Relaxed structures: Im-3m Nb(110) on C2/c Y2GeO5(20-1)

8 cells of Nb(110) on 1 of Y2GeO5(20-1), with [001] along [010]; the film is strained by +3.3% and −2.9% in the plane and +0.5% along its normal. The learned potential PET-MAD placed the film on the substrate, for up to three pairs of terminations. DFT then relaxed up to 6 Å on each side of the interface, with the rest of the substrate held and the rest of the film rigid, and the same atoms of each slab alone.

The slab of C2/c Y2GeO5(20-1) alone (10 Ge, 50 O and 20 Y atoms), relaxed in r2SCAN+rVV10:
80
Lattice="6.8037 0 0 -3.4019 9.0443 0 0 0 32" pbc="T T F"
O 0.301 5.425 7.068
O -0.327 1.491 7.791
Y 1.761 0.901 8.162
O 1.775 3.167 8.205
O -0.472 7.994 8.16
Y -0.344 3.691 8.319
Ge 0.658 6.602 8.26
O 4.326 4.53 8.622
O 2.235 7.182 8.835
O 3.589 1.698 9.202
Ge 3.144 3.412 9.26
Y -2.224 6.673 9.315
Y 5.419 0.47 9.381
O -0.024 5.78 9.723
O -2.587 8.91 9.776
O -0.847 2.582 10.29
O 2.55 3.972 10.8
O 4.052 6.583 11.358
Y 1.677 5.991 11.521
O 2.001 8.642 11.654
Ge -0.627 2.994 11.951
Y -2.539 8.83 11.987
O 2.874 0.806 12.155
O 0.079 4.545 12.328
O 0.012 7.137 12.607
O 0.49 1.869 12.664
Y 2.511 2.922 12.824
Ge 0.647 8.757 12.814
O 4.769 3.102 13.021
Y -1.752 5.701 13.143
O 2.731 5.162 13.362
O -2.347 7.795 13.947
O 4.457 0.207 14.425
O 2.731 2.84 15.01
Y 5.051 2.301 15.229
O 4.769 4.899 15.351
Y 2.511 5.08 15.548
Ge -2.755 8.29 15.557
O 0.49 6.133 15.708
O 0.012 0.865 15.765
O -0.011 3.41 16.239
O 2.912 7.186 16.297
Ge -0.647 5.029 16.447
Y 0.891 8.239 16.456
O -1.368 8.419 16.653
Y 1.752 1.973 16.776
O 4.072 1.435 16.995
O 2.347 4.068 17.579
O -1.055 5.524 18.058
O 0.671 8.157 18.642
Y -1.649 7.618 18.861
O 2.034 1.172 18.984
Y 4.293 1.353 19.181
Ge 2.755 4.562 19.19
O -0.49 2.406 19.341
O 3.387 6.183 19.368
O 3.323 8.769 19.68
O 3.93 3.469 19.858
Ge 0.626 1.28 20.049
Y -0.863 4.488 20.01
O 1.401 4.683 20.351
Y 1.725 7.32 20.466
O -0.65 6.732 20.647
O 4.247 0.3 21.201
O 0.849 1.688 21.711
O -0.813 4.398 22.224
O 3.437 7.523 22.263
Y 1.381 3.807 22.615
Ge 3.663 0.859 22.742
Y -1.168 6.637 22.689
O 3.202 2.57 22.827
O 1.18 6.129 23.164
O -0.917 8.781 23.382
Y 0.358 0.595 23.687
Ge 2.762 6.713 23.726
O 5.046 1.107 23.778
Y 5.045 3.367 23.844
O 3.89 5.322 23.839
O 0.334 2.791 24.209
O 3.119 7.89 24.917

The strained slab of Im-3m Nb(110) alone (40 Nb atoms), relaxed in r2SCAN+rVV10:
40
Lattice="6.8037 0 0 -3.4019 9.0443 0 0 0 22.4" pbc="T T F"
Nb 0.563 1.995 6.606
Nb 3.962 1.997 6.606
Nb -1.139 4.257 6.604
Nb 2.263 4.255 6.604
Nb 0.561 6.518 6.604
Nb 3.966 6.516 6.603
Nb -1.139 8.778 6.607
Nb 2.264 8.776 6.608
Nb 2.291 1.992 8.841
Nb 5.692 1.992 8.841
Nb 0.589 4.252 8.84
Nb 3.991 4.252 8.84
Nb -1.111 6.513 8.84
Nb 2.291 6.512 8.841
Nb -2.812 8.774 8.841
Nb 0.59 8.774 8.841
Nb 0.612 1.988 11.2
Nb 4.013 1.988 11.2
Nb -1.089 4.249 11.2
Nb 2.313 4.249 11.2
Nb 0.612 6.511 11.2
Nb 4.013 6.511 11.2
Nb -1.089 8.772 11.2
Nb 2.313 8.772 11.2
Nb 2.31 1.99 13.562
Nb 5.712 1.99 13.562
Nb 0.609 4.251 13.562
Nb 4.011 4.251 13.562
Nb -1.092 6.512 13.562
Nb 2.31 6.512 13.562
Nb -2.793 8.773 13.562
Nb 0.609 8.773 13.562
Nb 0.602 1.994 15.797
Nb 4.004 1.994 15.797
Nb -1.099 4.255 15.797
Nb 2.303 4.255 15.797
Nb 0.602 6.516 15.797
Nb 4.004 6.516 15.797
Nb -1.099 8.777 15.797
Nb 2.303 8.777 15.797
